Tetragonal TaNb2Mo5 from first principles

TaNb2Mo5 was modelled from TaW2Mo5 (I4/mmm; itself a constructed crystal) by replacing W by Nb.

Structure relaxed by r2SCAN in our DFT code. Also run on that structure: the hybrid HSE06 (our DFT code). Relaxed separately: PBEsol (our DFT code).

Computing times, on virtual CPUs of a shared AMD EPYC server
Method | k-points | One run
r2SCAN (our DFT code) | 8×8×8 | 48 s on 1 CPU
PBEsol (our DFT code) | 8×8×8 | 35 s on 1 CPU
v2-sregTM (VASP) | 8×8×8 | not given
r2SCAN+SOC (our DFT code) | 8×8×8 | 3.9 min on 6 CPUs
HSE06 (our DFT code) | 7×7×7 | 91 s on 8 CPUs
One run is the wall time to compute the 8-atom cell from scratch, at fixed geometry with those k-points, plus any analysis of its bands, orbitals and charges, which differs between methods.

The resistivity is only the part that phonons cause in a perfect, ordered crystal, by the Boltzmann equation with harmonic phonons and no thermal expansion. In tests, half of 74 compounds measured 1.1 to 2 times r2SCAN's value, or 1.2 to 2.1 times PBEsol's, in part from their defects. A quarter measured more, carbides often several times as much, and a few about a third less than was computed. Spin-orbit coupling is left out, and can matter with Ta: in tests with Ta, W, Re, Ir and Pt, leaving it out put the resistivity 4 to 36% low. The mean over directions is the inverse of the mean conductivity, and is near a polycrystal's value. HSE06 tends to make a metal's bands too wide and its moments too large, so a GGA is often nearer to measurement. The density of states is a broadened average over interpolated bands, and can be 20% or more from the value at the Fermi level itself.

Tetragonal, I4/mmm (No. 139), with a = 6.406 Å, c = 6.403 Å
Mo 2b (0, 0, 1/2), 8f (1/4, 1/4, 1/4)
Ta 2a (0, 0, 0)
Nb 4c (0, 1/2, 0)

At 0 K, r2SCAN finds no imaginary vibration in a supercell of 64 atoms.

Property | r2SCAN | HSE06 | PBEsol
Formation energy (eV/atom) | −0.131 | n/a | −0.124
Volume per atom (Å³) | 16.42 | n/a | 16.08
Resistivity from phonons at 300 K (mean over directions), in μΩ cm | 4.68 | n/a | 4.40
Bulk modulus (GPa) | n/a | n/a | 246
Density of states at E_F (states/eV per atom) | 0.48 | 0.40 | 0.51

It has no band gap in r2SCAN. It has none in HSE06 either.